Relaxed structures from a DFT study of these cases:
- bis(tert-butylimido)bis(dimethylamido)molybdenum adsorbed on a full inhibitor layer of acetylacetone (enol) (bound by Hacac → C5H7O2* + ½ H2; 2.7 per nm²) on bare W(110)
- the reaction [C5H7O2]* + Mo(NtBu)2(NMe2)2 → NMe2* + [C5H7O2]Mo(NtBu)2(NMe2)* (Mo(NtBu)2(NMe2)2 = bis(tert-butylimido)bis(dimethylamido)molybdenum) at a full inhibitor layer of acetylacetone (enol) (bound by Hacac → C5H7O2* + ½ H2; 2.7 per nm²) on bare W(110)
- the reaction Mo(NtBu)2(NMe2)2 → Mo(NtBu)2(NMe2)* + NMe2* (Mo(NtBu)2(NMe2)2 = bis(tert-butylimido)bis(dimethylamido)molybdenum) at a full inhibitor layer of acetylacetone (enol) (bound by Hacac → C5H7O2* + ½ H2; 2.7 per nm²) on bare W(110)
- the reaction Mo(NtBu)2(NMe2)2 → Mo(NtBu)(NMe2)2* + NtBu* (Mo(NtBu)2(NMe2)2 = bis(tert-butylimido)bis(dimethylamido)molybdenum) at a full inhibitor layer of acetylacetone (enol) (bound by Hacac → C5H7O2* + ½ H2; 2.7 per nm²) on bare W(110)
- bis(tert-butylimido)bis(dimethylamido)molybdenum adsorbed on a full inhibitor layer of acetylacetone (enol) (bound by Hacac → C5H7O2* + ½ H2; 2.7 per nm²), less one molecule per cell, on bare W(110)
- the reaction Mo(NtBu)2(NMe2)2 → Mo(NtBu)2(NMe2)* + NMe2* (Mo(NtBu)2(NMe2)2 = bis(tert-butylimido)bis(dimethylamido)molybdenum) at a full inhibitor layer of acetylacetone (enol) (bound by Hacac → C5H7O2* + ½ H2; 2.7 per nm²), less one molecule per cell, on bare W(110)
- the reaction Mo(NtBu)2(NMe2)2 → Mo(NtBu)(NMe2)2* + NtBu* (Mo(NtBu)2(NMe2)2 = bis(tert-butylimido)bis(dimethylamido)molybdenum) at a full inhibitor layer of acetylacetone (enol) (bound by Hacac → C5H7O2* + ½ H2; 2.7 per nm²), less one molecule per cell, on bare W(110)
- the reaction [C5H7O2]* + Mo(NtBu)2(NMe2)2 → NMe2* + [C5H7O2]Mo(NtBu)2(NMe2)* (Mo(NtBu)2(NMe2)2 = bis(tert-butylimido)bis(dimethylamido)molybdenum) at a full inhibitor layer of acetylacetone (enol) (bound by Hacac → C5H7O2* + ½ H2; 2.7 per nm²), less one molecule per cell, on bare W(110)

They can include metastable forms and reference structures, such as a clean host or a free molecule. Learned potentials proposed many of the starting structures, and made any amorphous part.

A slab (C32H58MoN4O8W84), relaxed in r2SCAN+rVV10 with the first 42 atoms held:
187
Lattice="12.9382 0 0 -5.9863 11.47 0 0 0 30" pbc="T T F"
W 3.862 0.273 6
W 11.586 0.819 6
W 6.373 1.365 6
W 1.159 1.912 6
W 8.883 2.458 6
W 3.669 3.004 6
W -1.545 3.55 6
W 6.179 4.096 6
W 0.965 4.643 6
W 8.69 5.189 6
W 3.476 5.735 6
W -1.738 6.281 6
W 5.986 6.827 6
W 0.772 7.374 6
W 8.497 7.92 6
W 3.283 8.466 6
W -1.931 9.012 6
W 5.793 9.558 6
W 0.579 10.104 6
W -4.635 10.651 6
W 3.09 11.197 6
W 0 0 8.235
W 7.724 0.546 8.235
W 2.51 1.092 8.235
W 10.235 1.639 8.235
W 5.021 2.185 8.235
W -0.193 2.731 8.235
W 7.531 3.277 8.235
W 2.317 3.823 8.235
W 10.042 4.37 8.235
W 4.828 4.916 8.235
W -0.386 5.462 8.235
W 7.338 6.008 8.235
W 2.124 6.554 8.235
W -3.09 7.101 8.235
W 4.635 7.647 8.235
W -0.579 8.193 8.235
W 7.145 8.739 8.235
W 1.931 9.285 8.235
W -3.283 9.832 8.235
W 4.441 10.378 8.235
W -0.772 10.924 8.235
W 11.598 0.827 10.448
W 8.668 5.191 10.445
W 0.753 7.373 10.432
W 5.781 9.561 10.441
W 3.841 0.278 10.464
W 6.368 1.347 10.515
W 1.154 1.894 10.498
W 8.86 2.457 10.464
W 3.656 3.007 10.47
W -1.542 3.531 10.495
W 6.163 4.063 10.493
W 0.945 4.642 10.464
W 3.476 5.714 10.51
W -1.754 6.259 10.464
W 5.981 6.821 10.469
W 8.515 7.925 10.494
W 3.268 8.442 10.458
W -1.921 8.996 10.451
W 0.598 10.114 10.482
W -4.638 10.632 10.518
W 3.102 11.187 10.45
W 4.436 10.296 12.532
W 2.523 1.032 12.621
W 7.559 3.254 12.636
W -0.386 5.465 12.626
W 7.357 5.965 12.591
W 2.065 6.567 12.64
W -0.572 8.143 12.564
W -0.809 10.885 12.643
W 7.864 0.51 12.706
W 10.209 1.598 12.652
W -0.135 2.775 12.72
W 2.27 3.78 12.716
W 9.982 4.365 12.67
W 4.918 4.952 12.719
W -3.1 7.095 12.686
W 4.672 7.618 12.68
W 7.05 8.7 12.666
W 1.895 9.277 12.672
W -3.163 9.79 12.727
W 4.983 2.104 12.811
W 6.907 11.39 12.812
O 11.974 1.487 14.126
O 7.504 1.896 14.248
O 4.131 3.725 14.159
O -0.6 4.186 14.287
O 4.533 6.388 14.345
O -3.548 8.439 14.323
O 1.499 10.64 14.318
O -3.578 11.185 14.281
C 2.357 5.307 14.609
C 3.149 6.553 14.623
C 0.115 10.691 14.645
C 5.51 0.555 14.74
C 10.681 1.642 14.727
C 6.151 1.881 14.696
C 10.235 3.021 14.742
C -1.971 4.279 14.679
C 8.007 8.467 14.66
C -4.926 11.126 14.738
C 2.848 3.927 14.77
C 7.422 9.789 14.81
H 1.419 5.407 15.152
H 4.59 0.545 15.322
H 9.279 3.112 15.252
H 7.858 6.409 15.264
H -0.012 8.664 15.35
H 6.509 9.765 15.398
H -1.7 6.215 15.545
H 4.616 11.13 15.517
C 7.608 7.408 15.649
H 3.372 8.463 15.586
H 0.902 1.586 15.661
H 6.278 3.771 15.707
C -0.285 9.675 15.677
C 10.322 0.679 15.807
C -2.122 5.243 15.819
H 6.531 7.434 15.824
C 2.948 7.476 15.793
H -1.365 9.694 15.833
C 0.862 0.536 15.937
H 9.238 0.689 15.936
C 6.072 2.722 15.938
H 1.885 7.601 16.003
H 2.97 2.231 16.076
C 2.697 3.285 16.106
H 9.765 5.386 16.065
H -0.103 0.343 16.399
H 5.1 2.658 16.415
H 1.659 3.365 16.428
H 8.124 7.54 16.611
H 0.222 9.874 16.632
H 1.641 0.328 16.678
H 6.827 2.366 16.65
H -1.602 4.874 16.715
H 3.438 7.065 16.683
H 10.795 0.921 16.767
H 3.32 3.799 16.849
H 5.492 5.568 17.126
H 7.827 4.88 17.164
H -2.451 7.448 17.419
H -3.76 9.583 17.382
H 4.879 9.331 17.464
H -2.335 10.441 17.997
H -1.022 8.237 18.104
C 5.514 5.555 18.227
H 3.701 10.466 18.156
C 7.838 4.952 18.261
C -3.238 9.898 18.29
C -1.965 7.742 18.35
C 4.285 9.564 18.352
H 6.767 10.715 18.42
H 5.211 4.547 18.548
H 3.597 8.735 18.527
H 8.833 5.268 18.576
H 4.779 6.268 18.598
H 7.656 3.94 18.654
N 6.833 5.883 18.726
H -3.887 10.574 18.848
H -1.747 6.842 18.929
C -2.876 8.683 19.146
H 11.605 0.385 19.155
C 6.166 10.921 19.307
N -4.063 7.959 19.516
C 5.203 9.762 19.563
N 5.936 8.542 19.767
Mo 7.26 7.393 19.914
H -1.266 9.699 20.186
H 6.841 11.045 20.156
C -2.172 9.139 20.43
H 3.782 10.955 20.69
C 4.364 10.039 20.816
H -1.893 8.277 21.039
H 3.676 9.213 21.002
H -2.834 9.777 21.018
H 5.012 10.152 21.686
N 7.321 6.838 21.8
H 9.39 6.521 21.873
H 5.265 7.119 22.097
C 8.517 6.451 22.519
C 6.144 6.779 22.642
H 8.441 5.419 22.888
H 5.958 5.752 22.989
H 8.676 7.1 23.393
H 6.266 7.411 23.534

A slab (C32H58MoN4O8W84), relaxed in r2SCAN+rVV10 with the first 42 atoms held:
187
Lattice="12.9382 0 0 -5.9863 11.47 0 0 0 30" pbc="T T F"
W 3.862 0.273 6
W 11.586 0.819 6
W 6.373 1.365 6
W 1.159 1.912 6
W 8.883 2.458 6
W 3.669 3.004 6
W -1.545 3.55 6
W 6.179 4.096 6
W 0.965 4.643 6
W 8.69 5.189 6
W 3.476 5.735 6
W -1.738 6.281 6
W 5.986 6.827 6
W 0.772 7.374 6
W 8.497 7.92 6
W 3.283 8.466 6
W -1.931 9.012 6
W 5.793 9.558 6
W 0.579 10.104 6
W -4.635 10.651 6
W 3.09 11.197 6
W 0 0 8.235
W 7.724 0.546 8.235
W 2.51 1.092 8.235
W 10.235 1.639 8.235
W 5.021 2.185 8.235
W -0.193 2.731 8.235
W 7.531 3.277 8.235
W 2.317 3.823 8.235
W 10.042 4.37 8.235
W 4.828 4.916 8.235
W -0.386 5.462 8.235
W 7.338 6.008 8.235
W 2.124 6.554 8.235
W -3.09 7.101 8.235
W 4.635 7.647 8.235
W -0.579 8.193 8.235
W 7.145 8.739 8.235
W 1.931 9.285 8.235
W -3.283 9.832 8.235
W 4.441 10.378 8.235
W -0.772 10.924 8.235
W 11.598 0.827 10.449
W 8.668 5.191 10.445
W 0.753 7.373 10.431
W 5.781 9.561 10.44
W 3.841 0.278 10.463
W 6.368 1.347 10.516
W 1.154 1.895 10.497
W 8.86 2.457 10.464
W 3.656 3.008 10.47
W -1.542 3.531 10.495
W 6.163 4.063 10.493
W 0.945 4.642 10.465
W 3.476 5.714 10.51
W -1.754 6.259 10.465
W 5.981 6.822 10.469
W 8.516 7.925 10.494
W 3.268 8.442 10.458
W -1.921 8.996 10.45
W 0.598 10.114 10.482
W -4.638 10.631 10.518
W 3.102 11.187 10.45
W 4.436 10.296 12.531
W 2.523 1.034 12.619
W 7.559 3.254 12.636
W -0.385 5.465 12.626
W 7.357 5.965 12.59
W 2.065 6.568 12.64
W -0.573 8.144 12.564
W -0.81 10.884 12.644
W 7.864 0.511 12.707
W 10.208 1.6 12.652
W -0.133 2.772 12.721
W 2.271 3.781 12.716
W 9.983 4.366 12.669
W 4.918 4.952 12.718
W -3.1 7.096 12.686
W 4.671 7.618 12.68
W 7.049 8.7 12.667
W 1.895 9.278 12.672
W -3.164 9.791 12.728
W 4.983 2.103 12.811
W 6.908 11.389 12.813
O 11.973 1.488 14.127
O 7.502 1.896 14.248
O 4.129 3.725 14.158
O -0.598 4.185 14.287
O 4.535 6.386 14.345
O -3.55 8.44 14.323
O 1.5 10.641 14.318
O -3.591 11.186 14.276
C 2.358 5.308 14.609
C 3.151 6.553 14.624
C 0.116 10.69 14.647
C 5.51 0.553 14.744
C 10.68 1.643 14.727
C 6.149 1.88 14.697
C 10.235 3.024 14.74
C -1.969 4.28 14.678
C 8.005 8.464 14.66
C -4.936 11.122 14.741
C 2.848 3.928 14.77
C 7.415 9.785 14.809
H 1.42 5.409 15.151
H 4.59 0.542 15.327
H 9.28 3.116 15.251
H 7.87 6.408 15.274
H -0.004 8.662 15.349
H 6.5 9.757 15.393
H -1.695 6.215 15.544
H 4.616 11.134 15.521
H 3.375 8.462 15.589
H 0.897 1.58 15.667
H 6.273 3.772 15.703
C 7.614 7.408 15.655
C -0.282 9.671 15.678
C 10.32 0.682 15.808
C -2.117 5.244 15.819
H 6.537 7.428 15.832
C 2.952 7.475 15.795
H -1.361 9.686 15.833
C 0.856 0.53 15.942
H 9.236 0.691 15.935
C 6.07 2.724 15.937
H 1.89 7.598 16.008
H 2.968 2.23 16.075
C 2.695 3.285 16.105
H 9.771 5.388 16.067
H -0.109 0.338 16.405
H 5.098 2.659 16.415
H 1.656 3.366 16.426
H 6.826 2.371 16.649
H 8.131 7.549 16.615
H 0.225 9.871 16.633
H 1.636 0.319 16.681
H -1.596 4.874 16.713
H 3.445 7.063 16.684
H 10.79 0.928 16.768
H 3.318 3.798 16.849
H 7.83 4.888 17.147
H 5.486 5.55 17.154
H -2.417 7.438 17.435
H -3.694 9.591 17.368
H 4.884 9.292 17.473
H -2.276 10.435 18.017
H -0.994 8.218 18.142
C 7.863 4.959 18.244
H 3.723 10.452 18.151
C 5.529 5.524 18.254
C -3.191 9.9 18.288
C -1.944 7.731 18.373
C 4.297 9.546 18.359
H 6.801 10.649 18.397
H 8.858 5.293 18.538
H 7.706 3.944 18.638
H 5.253 4.505 18.567
H 4.787 6.217 18.648
H 3.599 8.729 18.55
N 6.851 5.872 18.731
H -3.846 10.582 18.831
H -1.742 6.831 18.958
H 11.661 0.357 19.105
C -2.862 8.68 19.152
C 6.206 10.887 19.28
N -4.063 7.967 19.492
C 5.223 9.751 19.563
N 5.935 8.523 19.792
Mo 7.271 7.386 19.917
H 6.884 11.019 20.125
H -1.258 9.67 20.227
C -2.18 9.128 20.45
H 3.825 10.989 20.671
C 4.394 10.067 20.814
H 3.694 9.256 21.021
H -2.844 9.782 21.018
H -1.935 8.264 21.069
H 9.375 6.285 21.715
H 5.047 10.191 21.679
N 7.353 6.83 21.802
H 5.37 7.331 22.251
C 8.546 6.291 22.421
C 6.24 6.883 22.726
H 8.382 5.261 22.769
H 5.966 5.877 23.075
H 8.839 6.891 23.296
H 6.499 7.477 23.616

A slab (C32H58MoN4O8W84), relaxed in r2SCAN+rVV10 with the first 42 atoms held:
187
Lattice="12.9382 0 0 -5.9863 11.47 0 0 0 30" pbc="T T F"
W 3.862 0.273 6
W 11.586 0.819 6
W 6.373 1.365 6
W 1.159 1.912 6
W 8.883 2.458 6
W 3.669 3.004 6
W -1.545 3.55 6
W 6.179 4.096 6
W 0.965 4.643 6
W 8.69 5.189 6
W 3.476 5.735 6
W -1.738 6.281 6
W 5.986 6.827 6
W 0.772 7.374 6
W 8.497 7.92 6
W 3.283 8.466 6
W -1.931 9.012 6
W 5.793 9.558 6
W 0.579 10.104 6
W -4.635 10.651 6
W 3.09 11.197 6
W 0 0 8.235
W 7.724 0.546 8.235
W 2.51 1.092 8.235
W 10.235 1.639 8.235
W 5.021 2.185 8.235
W -0.193 2.731 8.235
W 7.531 3.277 8.235
W 2.317 3.823 8.235
W 10.042 4.37 8.235
W 4.828 4.916 8.235
W -0.386 5.462 8.235
W 7.338 6.008 8.235
W 2.124 6.554 8.235
W -3.09 7.101 8.235
W 4.635 7.647 8.235
W -0.579 8.193 8.235
W 7.145 8.739 8.235
W 1.931 9.285 8.235
W -3.283 9.832 8.235
W 4.441 10.378 8.235
W -0.772 10.924 8.235
W 11.596 0.831 10.43
W 0.768 7.373 10.428
W 3.101 11.176 10.439
W 3.844 0.281 10.471
W 6.36 1.347 10.507
W 1.152 1.898 10.485
W 8.856 2.467 10.45
W 3.653 3.004 10.478
W -1.543 3.531 10.482
W 6.16 4.08 10.481
W 0.953 4.633 10.462
W 8.673 5.204 10.46
W 3.48 5.706 10.514
W -1.747 6.274 10.486
W 5.996 6.837 10.484
W 8.51 7.926 10.477
W 3.269 8.433 10.463
W -1.921 8.997 10.471
W 5.803 9.565 10.46
W 0.586 10.104 10.494
W -4.641 10.629 10.494
W 4.417 10.292 12.523
W 7.846 0.523 12.647
W 2.503 1.02 12.639
W 10.196 1.574 12.603
W 7.536 3.282 12.626
W -0.356 5.443 12.576
W 7.394 5.995 12.604
W 4.682 7.661 12.628
W -3.269 9.803 12.637
W -0.17 2.759 12.734
W 2.249 3.733 12.73
W 9.984 4.335 12.694
W 4.91 4.97 12.73
W 2.043 6.536 12.664
W -3.004 7.053 12.725
W -0.619 8.211 12.655
W 1.875 9.256 12.667
W -0.795 10.901 12.717
W 6.895 11.438 12.744
W 4.981 2.134 12.773
W 7.102 8.705 12.813
O 11.99 1.446 14.156
O 7.602 1.917 14.219
O 4.156 3.722 14.171
O -0.817 4.168 14.247
O 4.28 6.388 14.225
O 1.527 10.729 14.253
O -3.551 11.155 14.298
N -1.73 7.684 14.46
C 5.53 0.732 14.627
C 6.26 2.023 14.621
C 10.129 2.862 14.65
C 2.247 5.167 14.607
C 10.659 1.517 14.674
C 10.756 4.168 14.715
C 2.916 6.477 14.669
C 7.1 10.182 14.661
C -4.868 11.257 14.746
C 2.868 3.84 14.787
H -3.348 8.962 14.803
C 0.193 10.851 14.751
C 6.991 8.685 15.039
H 9.16 2.871 15.128
H -0.468 6.069 15.068
H 4.824 8.835 15.087
H 6.182 10.61 15.062
H 1.309 5.163 15.157
C -2.363 8.758 15.226
H -1.78 9.668 15.242
H 4.658 0.745 15.282
C -0.699 7.094 15.334
H 0.226 7.668 15.258
H 1.151 1.763 15.574
H 4.444 11.032 15.589
H 6.524 3.891 15.667
C 5.65 8.465 15.699
C 10.269 0.619 15.804
H -2.628 5.998 15.83
H 5.489 7.397 15.841
H 2.92 8.328 15.811
C 1.008 0.737 15.898
C 6.222 2.858 15.873
C 2.766 7.255 15.949
O 7.965 8.191 15.905
H 9.195 0.74 15.956
C -2.528 4.928 15.97
H 3.184 2.268 16.239
C 2.844 3.302 16.182
H -2.566 8.425 16.248
H 0.489 9.287 16.231
C 0.207 10.336 16.173
H 5.241 2.865 16.332
H 9.434 4.57 16.298
H 0.039 0.664 16.383
H -1.028 7.106 16.378
H 1.765 7.104 16.35
H 1.777 0.478 16.636
H 6.933 2.423 16.588
H 1.835 3.358 16.59
H 10.781 0.881 16.739
H 3.474 6.894 16.705
H 5.626 8.974 16.671
H -0.744 10.476 16.684
H 0.967 10.915 16.714
H 3.49 3.925 16.816
H -1.809 4.722 16.775
H 5.632 4.723 17.826
Mo 7.929 7.753 17.797
H 5.31 6.46 17.917
H -0.712 8.423 18.141
H 7.924 3.905 18.227
N 7.326 5.921 18.173
H 6.021 11.247 18.248
C 5.91 5.654 18.337
N -3.349 7.8 18.385
H 4.314 9.391 18.406
H 9.191 5.083 18.627
H -2.352 10.272 18.584
C 8.133 4.857 18.735
N 6.906 8.793 18.757
H -0.927 6.834 18.893
C -1.017 7.91 19.054
C 6.305 11.071 19.285
H 5.647 5.548 19.401
C -2.457 8.278 19.423
C 4.622 9.218 19.439
H -5.585 11.352 19.404
C -2.589 9.799 19.54
C 6.098 9.594 19.637
H 4.464 8.164 19.674
H 7.907 4.715 19.803
H -3.612 10.066 19.807
H 11.68 0.237 19.929
H -0.333 8.2 19.856
H 3.988 9.82 20.093
H -1.909 10.187 20.302
H -2.731 6.523 20.665
C -2.835 7.606 20.748
H -3.871 7.833 21.003
C 6.504 9.332 21.09
H 6.405 8.271 21.324
H 7.54 9.628 21.259
H -2.186 7.955 21.556
H 5.866 9.901 21.77

A slab (C27H51MoN4O6W84), relaxed in r2SCAN+rVV10 with the first 42 atoms held:
173
Lattice="12.9382 0 0 -5.9863 11.47 0 0 0 30" pbc="T T F"
W 3.862 0.273 6
W 11.586 0.819 6
W 6.373 1.365 6
W 1.159 1.912 6
W 8.883 2.458 6
W 3.669 3.004 6
W -1.545 3.55 6
W 6.179 4.096 6
W 0.965 4.643 6
W 8.69 5.189 6
W 3.476 5.735 6
W -1.738 6.281 6
W 5.986 6.827 6
W 0.772 7.374 6
W 8.497 7.92 6
W 3.283 8.466 6
W -1.931 9.012 6
W 5.793 9.558 6
W 0.579 10.104 6
W -4.635 10.651 6
W 3.09 11.197 6
W 0 0 8.235
W 7.724 0.546 8.235
W 2.51 1.092 8.235
W 10.235 1.639 8.235
W 5.021 2.185 8.235
W -0.193 2.731 8.235
W 7.531 3.277 8.235
W 2.317 3.823 8.235
W 10.042 4.37 8.235
W 4.828 4.916 8.235
W -0.386 5.462 8.235
W 7.338 6.008 8.235
W 2.124 6.554 8.235
W -3.09 7.101 8.235
W 4.635 7.647 8.235
W -0.579 8.193 8.235
W 7.145 8.739 8.235
W 1.931 9.285 8.235
W -3.283 9.832 8.235
W 4.441 10.378 8.235
W -0.772 10.924 8.235
W 3.66 2.993 10.424
W 8.662 5.194 10.45
W -1.74 6.275 10.448
W -1.921 8.972 10.421
W 5.786 9.602 10.449
W 3.862 0.261 10.463
W 11.567 0.842 10.5
W 6.398 1.374 10.486
W 1.143 1.875 10.497
W 8.852 2.471 10.48
W -1.548 3.541 10.511
W 6.157 4.107 10.453
W 0.974 4.668 10.498
W 3.463 5.742 10.474
W 5.989 6.854 10.454
W 0.787 7.373 10.5
W 8.506 7.936 10.485
W 3.261 8.455 10.496
W 0.599 10.096 10.465
W -4.633 10.633 10.529
W 3.085 11.202 10.489
W -0.758 10.794 12.537
W 2.585 1.017 12.641
W 2.395 3.752 12.572
W 10.061 4.45 12.626
W 4.844 4.956 12.552
W 7.322 6.023 12.631
W -3.103 7.101 12.621
W 4.662 7.638 12.579
W -0.512 8.158 12.621
W 4.435 10.395 12.586
W 7.729 0.548 12.689
W 4.971 2.174 12.672
W -0.095 2.733 12.664
W -0.352 5.466 12.693
W 7.066 8.736 12.671
W -3.125 9.774 12.694
W 10.146 1.679 12.77
W 7.451 3.42 12.769
W 1.937 9.227 12.862
W 6.916 11.457 12.883
W 2.186 6.524 13.027
O 6.039 0.508 13.994
O -0.598 1.613 14.317
O 8.259 1.831 14.278
O -0.201 4.227 14.331
O -3.51 8.416 14.28
O -3.496 11.126 14.253
H 3.295 3.633 14.438
C 10.544 3.234 14.473
C 6.063 2.801 14.6
C -1.557 4.45 14.56
C 8.056 8.428 14.632
H 4.144 10.875 14.614
C 5.313 1.542 14.687
C -4.832 11.08 14.748
C 11.023 1.853 14.753
C 7.524 2.942 14.836
C 7.472 9.752 14.784
H 1.489 3.491 14.88
H -1.242 8.008 14.869
H 9.642 3.403 15.028
N 2.192 6.102 14.959
H 4.367 9.081 14.963
N 2.36 9.761 14.965
H 5.553 3.595 15.135
C 2.499 3.694 15.225
C 3.781 9.971 15.194
H 8.009 6.374 15.271
H 4.663 5.367 15.431
H 6.583 9.742 15.41
H 7.872 0.251 15.626
C 7.707 7.365 15.64
Mo 1.787 7.883 15.663
H 0.55 10.562 15.668
H 4.047 0.231 15.819
C -1.785 5.278 15.8
H -2.78 5.724 15.796
H 6.631 7.344 15.807
H -1.284 9.545 15.76
C 1.611 10.688 15.839
H 1.297 1.424 15.919
H 2.766 2.886 15.902
C 2.583 5.036 15.908
H -1.039 6.067 15.864
C -1.181 8.458 15.872
C 4.739 1.059 15.98
C 1.115 0.36 16.055
C 10.78 1.373 16.155
H 3.969 10.25 16.232
H 11.169 0.368 16.301
C 7.82 3.337 16.265
C 4.035 5.269 16.326
H 9.714 1.37 16.384
H -2.06 8.088 16.412
H 4.203 1.866 16.476
H 8.834 3.663 16.488
H 7.153 4.164 16.516
N 0.038 8.08 16.548
H 0.158 0.245 16.555
H 8.218 7.541 16.598
H 5.535 0.741 16.664
H -1.688 4.647 16.695
H -4.098 11.412 16.711
H 0.646 4.7 16.797
H 11.288 2.029 16.873
H 7.583 2.505 16.942
H 4.399 4.441 16.942
H 4.129 6.194 16.881
H 1.838 10.47 16.884
C 1.652 4.959 17.125
N 2.795 8.024 17.113
H 5.353 9.074 17.237
H 1.616 5.894 17.679
H 5.479 7.37 17.682
H 2.006 4.176 17.802
C -0.166 8.152 17.983
C 5.107 8.341 18.004
H -0.983 7.483 18.288
C 3.598 8.303 18.294
H -0.455 9.172 18.282
H 3.478 10.489 18.275
H 0.733 7.873 18.521
H 5.64 8.617 18.916
C 3.19 9.652 18.912
H 3.618 6.22 18.958
H 2.113 9.696 19.08
C 3.347 7.202 19.342
H 2.302 7.175 19.65
H 3.696 9.776 19.872
H 3.956 7.406 20.226

A slab (C27H51MoN4O6W84), relaxed in r2SCAN+rVV10 with the first 42 atoms held:
173
Lattice="12.9382 0 0 -5.9863 11.47 0 0 0 30" pbc="T T F"
W 3.862 0.273 6
W 11.586 0.819 6
W 6.373 1.365 6
W 1.159 1.912 6
W 8.883 2.458 6
W 3.669 3.004 6
W -1.545 3.55 6
W 6.179 4.096 6
W 0.965 4.643 6
W 8.69 5.189 6
W 3.476 5.735 6
W -1.738 6.281 6
W 5.986 6.827 6
W 0.772 7.374 6
W 8.497 7.92 6
W 3.283 8.466 6
W -1.931 9.012 6
W 5.793 9.558 6
W 0.579 10.104 6
W -4.635 10.651 6
W 3.09 11.197 6
W 0 0 8.235
W 7.724 0.546 8.235
W 2.51 1.092 8.235
W 10.235 1.639 8.235
W 5.021 2.185 8.235
W -0.193 2.731 8.235
W 7.531 3.277 8.235
W 2.317 3.823 8.235
W 10.042 4.37 8.235
W 4.828 4.916 8.235
W -0.386 5.462 8.235
W 7.338 6.008 8.235
W 2.124 6.554 8.235
W -3.09 7.101 8.235
W 4.635 7.647 8.235
W -0.579 8.193 8.235
W 7.145 8.739 8.235
W 1.931 9.285 8.235
W -3.283 9.832 8.235
W 4.441 10.378 8.235
W -0.772 10.924 8.235
W 3.661 2.993 10.423
W -1.74 6.275 10.447
W -1.923 8.971 10.42
W 5.784 9.602 10.449
W 3.862 0.262 10.462
W 11.567 0.841 10.502
W 6.399 1.375 10.484
W 1.143 1.876 10.496
W 8.853 2.471 10.481
W -1.547 3.541 10.511
W 6.157 4.108 10.453
W 0.973 4.669 10.496
W 8.663 5.196 10.451
W 3.463 5.742 10.474
W 5.989 6.855 10.454
W 0.787 7.373 10.5
W 8.506 7.936 10.487
W 3.261 8.456 10.495
W 0.6 10.096 10.464
W -4.634 10.633 10.528
W 3.085 11.202 10.489
W -0.76 10.794 12.531
W 2.587 1.014 12.643
W 2.395 3.749 12.571
W 10.062 4.449 12.625
W 4.844 4.959 12.551
W 7.324 6.026 12.631
W -3.096 7.103 12.632
W 4.66 7.638 12.581
W -0.512 8.155 12.615
W 4.427 10.391 12.589
W 7.729 0.549 12.689
W 4.974 2.173 12.672
W -0.093 2.736 12.664
W -0.352 5.466 12.694
W 7.064 8.742 12.675
W -3.127 9.774 12.688
W 10.148 1.677 12.769
W 7.452 3.422 12.77
W 1.932 9.228 12.865
W 6.918 11.459 12.88
W 2.185 6.528 13.027
O 6.033 0.517 13.984
O -0.598 1.612 14.314
O 8.259 1.825 14.281
O -0.201 4.232 14.335
O -3.516 8.423 14.279
O -3.469 11.13 14.257
H 3.311 3.655 14.401
C 10.546 3.235 14.479
C 6.067 2.805 14.597
C -1.559 4.454 14.555
C 8.047 8.447 14.629
H 4.11 10.869 14.625
C 5.312 1.549 14.687
C -4.807 11.102 14.739
C 11.023 1.852 14.752
C 7.528 2.937 14.837
C 7.472 9.784 14.767
H 1.504 3.493 14.865
H 9.643 3.405 15.031
N 2.185 6.104 14.957
H -1.062 8.95 15.016
H 4.34 9.079 14.986
N 2.329 9.752 14.975
H 5.56 3.601 15.134
C 2.519 3.699 15.196
C 3.749 9.968 15.209
H 7.994 6.408 15.31
H 4.678 5.373 15.396
H 6.589 9.786 15.4
H 7.848 0.246 15.632
C 7.696 7.407 15.659
Mo 1.76 7.874 15.682
H 0.516 10.568 15.654
H 4.067 0.225 15.821
C -1.797 5.317 15.767
H -2.822 5.69 15.781
H -1.11 6.163 15.757
H 6.62 7.394 15.827
C 1.575 10.685 15.839
H 1.348 1.443 15.908
H 2.804 2.886 15.858
C 2.603 5.034 15.891
C 1.135 0.385 16.043
C 4.747 1.062 15.982
C -1.172 8.681 16.072
C 10.778 1.362 16.15
H -2.048 8.032 16.155
H 3.929 10.254 16.247
H 11.173 0.359 16.291
C 7.821 3.328 16.268
C 4.057 5.279 16.296
H 9.712 1.349 16.375
H 0.167 0.298 16.526
H 4.202 1.863 16.478
H 8.842 3.626 16.5
H 7.174 4.173 16.513
H 8.209 7.603 16.613
N 0.02 8.051 16.598
H -1.39 9.604 16.632
H 5.548 0.755 16.665
H -1.622 4.738 16.685
H -4.1 11.419 16.713
H 0.665 4.751 16.798
H 4.149 6.211 16.841
H 11.278 2.019 16.874
H 7.557 2.503 16.943
H 4.43 4.459 16.917
H 1.784 10.462 16.887
C 1.691 4.933 17.118
N 2.793 8 17.117
H 5.305 9.14 17.277
H 2.013 4.093 17.742
H 1.725 5.833 17.723
H 5.484 7.436 17.703
C -0.201 7.773 18.005
C 5.077 8.391 18.034
H -1.019 7.049 18.133
C 3.569 8.292 18.31
H 3.355 10.47 18.315
H 0.687 7.374 18.479
H -0.5 8.693 18.532
C 3.093 9.613 18.938
H 3.664 6.204 18.954
H 5.595 8.673 18.953
H 2.012 9.602 19.083
C 3.361 7.173 19.348
H 2.319 7.11 19.664
H 3.574 9.749 19.91
H 3.967 7.389 20.23
